Relaxed surfaces of LiCdBi (P63mc)

Miller indices refer to the conventional cell with roughly a = 4.8 Å, c = 7.7 Å. A slab's termination, or an adsorbate's site, needn't be the most stable one. Unless it was free, the lattice is the bulk crystal's, which may come from another functional.

A (10-10) slab (8 Bi, 8 Cd and 8 Li atoms), relaxed in r2SCAN+D4 with the first 10 atoms held:
24
Lattice="4.7901 0 0 0 7.8585 0 0 0 31.0535" pbc="T T F"
Bi 0 2.875 12.761
Cd 0 7.794 12.761
Cd 2.395 3.865 14.144
Bi 2.395 6.804 14.144
Li 0 1.708 15.527
Li 0 5.637 15.527
Bi 2.395 2.875 16.91
Cd 2.395 7.794 16.91
Cd 0 3.865 18.292
Bi 0 6.804 18.292
Li 0 1.179 8.201
Bi 2.395 2.783 8.331
Cd 2.395 0.011 9.187
Cd 0 3.601 9.874
Bi 0 6.539 10.022
Li 2.395 2.136 11.327
Li 2.395 5.539 11.478
Li 2.395 1.609 19.576
Li 2.395 6.065 19.727
Bi 0 2.609 21.032
Cd 0 7.53 21.18
Cd 2.395 3.94 21.867
Bi 2.395 6.712 22.723
Li 0 5.108 22.852

A (10-10) slab (8 Bi, 8 Cd and 8 Li atoms), relaxed in r2SCAN+D4 with the first 8 atoms held:
24
Lattice="4.7901 0 0 0 7.8585 0 0 0 29.6707" pbc="T T F"
Bi 0 2.875 12.761
Cd 0 7.794 12.761
Cd 2.395 3.865 14.144
Bi 2.395 6.804 14.144
Li 0 1.708 15.527
Li 0 5.637 15.527
Bi 2.395 2.875 16.91
Cd 2.395 7.794 16.91
Li 0 4.883 7.58
Li 0 1.443 8.191
Bi 2.395 3.041 8.321
Cd 2.395 7.826 8.545
Bi 0 6.782 9.861
Cd 0 3.811 10.095
Li 2.395 1.965 11.258
Li 2.395 5.669 11.465
Bi 0 6.713 18.169
Cd 0 3.745 18.46
Li 2.395 6.001 19.672
Li 2.395 1.303 20.085
Cd 0 7.53 21.039
Bi 0 2.652 21.14
Cd 2.395 4.109 21.901
Bi 2.395 6.864 22.56

A (10-10) slab (8 Bi, 8 Cd and 8 Li atoms), relaxed in r2SCAN+D4 with the first 8 atoms held:
24
Lattice="4.7901 0 0 0 7.8585 0 0 0 29.6707" pbc="T T F"
Bi 0 2.875 12.761
Cd 0 7.794 12.761
Cd 2.395 3.865 14.144
Bi 2.395 6.804 14.144
Li 0 1.708 15.527
Li 0 5.637 15.527
Bi 2.395 2.875 16.91
Cd 2.395 7.794 16.91
Li 0 4.872 7.569
Li 0 1.369 8.15
Bi 2.395 2.983 8.285
Cd 2.395 7.758 8.554
Bi 0 6.738 9.888
Cd 0 3.737 10.06
Li 2.395 1.919 11.262
Li 2.395 5.586 11.487
Bi 0 6.722 18.167
Cd 0 3.751 18.453
Li 2.395 6.003 19.677
Li 2.395 1.269 20.174
Bi 0 2.66 21.136
Cd 0 7.511 21.062
Cd 2.395 4.109 21.896
Bi 2.395 6.868 22.557
